Relaxed point defects in AlCuO2 (R-3m)

Each is one defect in a periodic cell, named by the atoms that it adds and removes. Nearby atoms may have rearranged, and its site needn't be the most stable one. Unless it was free, the lattice is the bulk crystal's, which may come from another functional.

Al in place of one O atom (Al21Cu20O39, charge -2, atomic moments summing to 0.7 μB), loosely relaxed in r2SCAN:
80
Lattice="0 9.8552 0 7.1124 4.1063 -5.6475 -7.1124 4.1063 -5.6475" pbc="T T T"
Al 0.003 8.248 -11.274
Al -0.003 13.142 -11.285
O -0.001 9.903 -10.348
O -0.002 14.744 -10.273
Cu -2.866 9.9 -8.51
Cu 0 9.934 -8.506
Cu 2.852 9.886 -8.509
Cu -1.422 12.349 -8.512
Cu 1.408 12.372 -8.522
Cu -2.949 14.821 -8.493
Cu 2.927 14.818 -8.493
Cu -1.433 7.428 -8.431
Cu 1.427 7.447 -8.427
Cu -0.002 14.799 -8.443
O -2.882 4.96 -6.652
O 2.875 4.97 -6.653
O 4.277 7.413 -6.651
O -2.874 9.904 -6.66
O 0 9.913 -6.665
O 2.879 9.904 -6.664
O -1.429 12.39 -6.675
O 1.428 12.407 -6.691
O -5.689 4.969 -6.576
O -0.002 4.99 -6.612
O 5.692 4.965 -6.587
O -4.282 7.418 -6.646
O -1.398 7.435 -6.584
O 1.391 7.446 -6.579
O -5.697 9.869 -6.571
O 5.689 9.859 -6.567
O -4.302 12.349 -6.582
O 4.306 12.355 -6.592
Al -4.278 4.143 -5.666
Al -1.433 4.148 -5.704
Al 4.278 4.146 -5.669
Al 1.432 4.156 -5.704
Al -5.688 6.589 -5.681
Al -2.858 6.608 -5.671
Al 2.852 6.615 -5.674
Al 5.688 6.589 -5.68
Al -4.27 9.056 -5.656
Al -1.447 9.103 -5.713
Al 1.451 9.12 -5.7
Al 4.272 9.059 -5.655
Al -2.866 11.556 -5.711
Al 0.008 11.567 -5.702
Al 2.872 11.571 -5.728
Al 5.679 11.546 -5.551
Al -0.007 6.618 -5.539
Al -5.679 11.543 -5.549
O -1.491 5.721 -4.753
O -2.883 8.247 -4.757
O 2.89 8.249 -4.759
O -1.451 10.795 -4.798
O 1.476 10.832 -4.823
O 1.482 5.741 -4.748
O -4.264 5.793 -4.706
O 4.267 5.795 -4.712
O -5.692 8.21 -4.713
O 5.69 8.208 -4.707
O -4.25 10.696 -4.69
O 4.252 10.703 -4.693
O -2.841 13.177 -4.73
O 0.001 13.189 -4.74
O 2.847 13.193 -4.736
O -5.649 3.355 -4.614
O 5.651 3.36 -4.618
Al 0.023 8.671 -3.561
Cu 2.807 3.249 -2.867
Cu -2.821 3.266 -2.866
Cu 0.004 3.303 -2.866
Cu -1.687 5.572 -2.861
Cu 1.668 5.575 -2.859
Cu -2.31 8.177 -2.858
Cu 2.383 8.227 -2.851
Cu -1.313 10.642 -2.859
Cu 1.351 10.612 -2.866
Cu -0.02 6.991 -2.276
O -0.002 3.31 -0.99
O 0.003 8.228 -0.708

Al in place of one Cu atom (Al21Cu19O40, charge +2), relaxed in r2SCAN:
80
Lattice="0 9.8552 0 7.1124 4.1063 -5.6475 -7.1124 4.1063 -5.6475" pbc="T T T"
Al 0.002 8.238 -11.272
O 0.003 14.806 -10.353
O 0.003 9.868 -10.333
Cu -1.398 7.392 -8.471
Cu 1.401 7.386 -8.472
Cu -2.822 9.848 -8.477
Cu 0.002 9.847 -8.466
Cu 2.83 9.848 -8.475
Cu -1.408 12.318 -8.472
Cu 1.412 12.316 -8.472
Cu -2.826 14.787 -8.469
Cu 0.002 14.788 -8.479
Cu 2.826 14.787 -8.469
O -5.696 4.923 -6.622
O -2.84 4.923 -6.61
O 0.001 4.911 -6.612
O 2.842 4.924 -6.61
O 5.698 4.923 -6.621
O -4.26 7.394 -6.613
O -1.405 7.394 -6.594
O 1.407 7.393 -6.595
O 4.263 7.394 -6.614
O 0.001 9.829 -6.592
O -5.691 9.868 -6.621
O -2.849 9.855 -6.615
O 2.852 9.855 -6.613
O 5.695 9.869 -6.62
O -4.276 12.318 -6.621
O -1.424 12.303 -6.608
O 1.425 12.303 -6.609
O 4.28 12.318 -6.622
Al 0.002 6.541 -5.67
Al -1.439 9.038 -5.672
Al 1.441 9.037 -5.671
Al -4.265 4.109 -5.648
Al 4.268 4.108 -5.648
Al -5.686 6.581 -5.648
Al -2.845 6.564 -5.65
Al 2.849 6.564 -5.649
Al 5.691 6.581 -5.648
Al -4.266 9.033 -5.649
Al 4.269 9.032 -5.649
Al -5.671 11.492 -5.627
Al -2.843 11.495 -5.649
Al 0.002 11.492 -5.649
Al 2.848 11.497 -5.649
Al 5.675 11.492 -5.626
Al -1.421 13.948 -5.649
Al 1.426 13.948 -5.649
O -4.269 5.748 -4.686
O 1.419 5.75 -4.677
O 4.275 5.748 -4.688
O -1.414 5.75 -4.675
O -5.685 8.225 -4.689
O -2.831 8.211 -4.677
O 2.836 8.211 -4.678
O 5.691 8.226 -4.689
O -4.259 10.674 -4.683
O -1.417 10.661 -4.675
O 1.421 10.66 -4.676
O 4.264 10.673 -4.684
O -5.704 13.134 -4.702
O -2.849 13.134 -4.684
O 0.003 13.131 -4.678
O 2.853 13.134 -4.683
O 5.709 13.135 -4.7
O 0.003 8.205 -4.595
Cu -2.868 3.284 -2.825
Cu 0.002 3.284 -2.824
Cu 2.871 3.282 -2.824
Cu -1.407 5.769 -2.824
Cu 1.416 5.763 -2.825
Cu -2.826 8.211 -2.825
Al -0.003 8.229 -2.826
Cu 2.83 8.211 -2.826
Cu -1.409 10.657 -2.824
Cu 1.409 10.652 -2.824
O 0.001 8.216 -1.057
O 0.001 3.29 -0.97
Al 0.003 4.931 -0.001

Al in place of one Cu atom (Al21Cu19O40, charge +1, atomic moments summing to 0.7 μB), relaxed in r2SCAN:
80
Lattice="0 9.8552 0 7.1124 4.1063 -5.6475 -7.1124 4.1063 -5.6475" pbc="T T T"
Al 0.002 8.226 -11.275
O 0.003 9.862 -10.331
O 0.003 14.792 -10.34
Cu -1.41 7.39 -8.472
Cu 1.414 7.389 -8.472
Cu -2.84 9.855 -8.475
Cu 0.002 9.856 -8.469
Cu 2.841 9.853 -8.474
Cu -1.415 12.318 -8.472
Cu 1.42 12.317 -8.472
Cu -2.838 14.782 -8.469
Cu 0.002 14.778 -8.475
Cu 2.843 14.78 -8.47
O -5.693 4.923 -6.61
O -2.844 4.923 -6.609
O 0.001 4.917 -6.613
O 2.846 4.923 -6.609
O 5.694 4.923 -6.611
O -4.266 7.39 -6.613
O -1.414 7.39 -6.606
O 1.417 7.39 -6.606
O 4.268 7.391 -6.614
O 0.001 9.842 -6.605
O -5.691 9.86 -6.609
O -2.849 9.854 -6.614
O 2.852 9.854 -6.614
O 5.694 9.861 -6.61
O -4.272 12.318 -6.61
O -1.423 12.312 -6.609
O 1.426 12.312 -6.608
O 4.275 12.318 -6.609
Al -2.845 6.566 -5.65
Al 0.002 6.553 -5.668
Al 2.848 6.565 -5.651
Al -1.431 9.036 -5.67
Al 1.434 9.035 -5.67
Al 0.002 11.495 -5.651
Al -4.266 4.107 -5.646
Al 4.269 4.107 -5.646
Al -5.688 6.573 -5.648
Al 5.692 6.573 -5.649
Al -7.111 9.033 -5.647
Al -4.266 9.031 -5.649
Al 4.271 9.032 -5.649
Al -5.677 11.493 -5.628
Al -2.844 11.496 -5.649
Al 2.848 11.497 -5.648
Al 5.681 11.493 -5.627
Al -1.42 13.956 -5.648
Al 1.424 13.956 -5.648
O -4.265 5.749 -4.686
O -1.416 5.751 -4.687
O 1.423 5.75 -4.686
O 4.271 5.75 -4.687
O -5.686 8.217 -4.687
O -2.836 8.212 -4.689
O 0.002 8.208 -4.652
O 2.842 8.211 -4.69
O 5.691 8.216 -4.688
O -4.26 10.673 -4.683
O -1.418 10.669 -4.689
O 1.423 10.668 -4.689
O 4.265 10.673 -4.681
O -5.695 13.138 -4.69
O -2.843 13.139 -4.686
O 0.003 13.135 -4.683
O 2.848 13.138 -4.684
O 5.7 13.138 -4.69
Cu -2.852 3.281 -2.826
Cu 0.002 3.283 -2.825
Cu 2.856 3.284 -2.825
Cu -1.394 5.79 -2.824
Cu 1.401 5.785 -2.824
Cu -2.796 8.213 -2.825
Al -0.001 8.226 -2.825
Cu 2.802 8.211 -2.826
Cu -1.395 10.633 -2.826
Cu 1.396 10.63 -2.826
O 0.002 3.286 -0.967
O 0.002 8.212 -0.997

One Cu vacancy (Al38Cu37O76, charge -1), relaxed in r2SCAN:
151
Lattice="-9.9573 -7.3914 0 1.4225 -12.319 0 -1.4225 -5.7489 11.2951" pbc="T T T"
Al -7.112 -17.246 0.002
Al -2.854 -14.782 0.001
Al -4.268 -12.321 0
Al -1.421 -12.318 0.001
Al -8.532 -9.866 0.002
Al -5.691 -9.865 0
Al -2.842 -9.854 0.002
Al 0.006 -9.849 0.002
Al -7.111 -7.395 0.002
Al -4.267 -7.392 0
Al -1.415 -7.389 0.001
Al -5.697 -4.924 0.002
Al -2.848 -4.928 0
Al 0.001 -4.929 0.003
Al -1.424 -2.465 0.002
Al 0.001 -0.003 0.001
O -8.535 -18.075 0.959
O -7.112 -15.627 0.97
O -4.28 -15.598 0.951
O -8.554 -13.13 0.971
O -5.67 -13.13 0.969
O -2.84 -13.139 0.961
O 0 -13.141 0.96
O -7.111 -10.692 0.95
O -4.262 -10.674 0.961
O -1.418 -10.674 0.964
O -8.534 -8.219 0.959
O -5.689 -8.218 0.96
O -2.842 -8.211 0.961
O 0.012 -8.205 0.951
O -7.112 -5.758 0.965
O -4.271 -5.749 0.961
O -1.429 -5.747 0.962
O -2.85 -3.284 0.961
O -0.005 -3.282 0.965
Cu -8.534 -18.061 2.823
Cu -5.7 -18.077 2.832
Cu -7.113 -15.611 2.825
Cu -4.282 -15.602 2.817
Cu -1.429 -15.602 2.824
Cu -8.543 -13.131 2.827
Cu -5.682 -13.137 2.824
Cu -2.845 -13.14 2.824
Cu -0.007 -13.144 2.824
Cu -9.959 -10.665 2.832
Cu -7.11 -10.689 2.817
Cu -4.262 -10.678 2.824
Cu -1.409 -10.677 2.831
Cu -8.528 -8.221 2.823
Cu -5.689 -8.218 2.823
Cu -2.839 -8.214 2.824
Cu 0.009 -8.204 2.818
Cu -4.274 -5.748 2.824
Cu -1.424 -5.744 2.825
O -7.093 -20.542 4.678
O -5.702 -18.075 4.698
O -8.535 -18.045 4.679
O -7.112 -15.597 4.689
O -4.272 -15.606 4.684
O -1.429 -15.607 4.687
O -0.02 -13.15 4.679
O -8.536 -13.135 4.69
O -5.69 -13.139 4.688
O -2.85 -13.142 4.687
O -9.959 -10.661 4.698
O -7.108 -10.679 4.684
O -4.263 -10.677 4.687
O -1.41 -10.682 4.697
O -5.683 -8.215 4.686
O -2.842 -8.212 4.687
O -0.001 -8.204 4.685
O -4.271 -5.75 4.687
O -1.424 -5.744 4.688
Al -4.275 -18.891 5.647
Al -8.536 -16.425 5.647
Al -5.696 -16.431 5.646
Al -2.848 -16.426 5.646
Al -9.959 -13.958 5.648
Al -7.113 -13.959 5.648
Al -4.269 -13.962 5.647
Al -1.422 -13.96 5.648
Al -8.538 -11.488 5.647
Al -5.689 -11.497 5.647
Al -2.837 -11.498 5.647
Al -7.113 -9.033 5.646
Al -4.265 -9.034 5.648
Al -1.416 -9.038 5.646
Al -2.845 -6.569 5.648
Al -1.422 -4.097 5.648
Al -8.535 -21.312 5.688
Al -7.147 -18.908 5.688
Al 0.034 -11.516 5.688
O -8.535 -19.709 6.582
O -5.681 -19.714 6.613
O -9.958 -17.235 6.613
O -7.112 -17.236 6.613
O -4.267 -17.246 6.607
O -8.536 -14.778 6.605
O -5.689 -14.781 6.606
O -2.849 -14.785 6.605
O -0.009 -14.787 6.614
O -9.959 -12.317 6.608
O -7.112 -12.318 6.606
O -4.269 -12.318 6.606
O -1.431 -12.323 6.614
O -8.527 -9.859 6.613
O -5.687 -9.856 6.605
O -2.845 -9.854 6.608
O -4.265 -7.391 6.607
O -1.424 -7.389 6.607
O -2.847 -4.928 6.607
Cu -5.651 -19.71 8.471
Cu -9.977 -17.213 8.472
Cu -7.092 -17.215 8.472
Cu -4.269 -17.248 8.472
Cu -1.423 -17.245 8.472
Cu -8.535 -14.787 8.471
Cu -5.689 -14.783 8.471
Cu -2.842 -14.782 8.471
Cu -0.021 -14.815 8.472
Cu -9.957 -12.315 8.473
Cu -7.114 -12.32 8.471
Cu -4.268 -12.319 8.471
Cu -1.462 -12.319 8.472
Cu -8.516 -9.889 8.471
Cu -5.694 -9.854 8.47
Cu -2.842 -9.857 8.473
Cu -4.267 -7.392 8.472
Cu -1.422 -7.391 8.472
O -9.958 -22.184 10.331
O -7.112 -22.186 10.33
O -5.681 -19.707 10.329
O -2.844 -19.712 10.337
O -9.966 -17.243 10.331
O -7.103 -17.243 10.329
O -4.263 -17.244 10.338
O -1.423 -17.248 10.338
O -8.534 -14.785 10.336
O -5.688 -14.782 10.336
O -2.845 -14.783 10.336
O -9.956 -12.324 10.338
O -7.112 -12.322 10.337
O -4.27 -12.32 10.337
O -1.432 -12.315 10.33
O -5.691 -9.857 10.335
O -2.848 -9.854 10.339
O -1.423 -7.392 10.338
O -8.535 -19.712 10.362
Al -9.923 -20.512 11.256
Al -7.146 -20.513 11.255
Al -8.535 -18.109 11.255
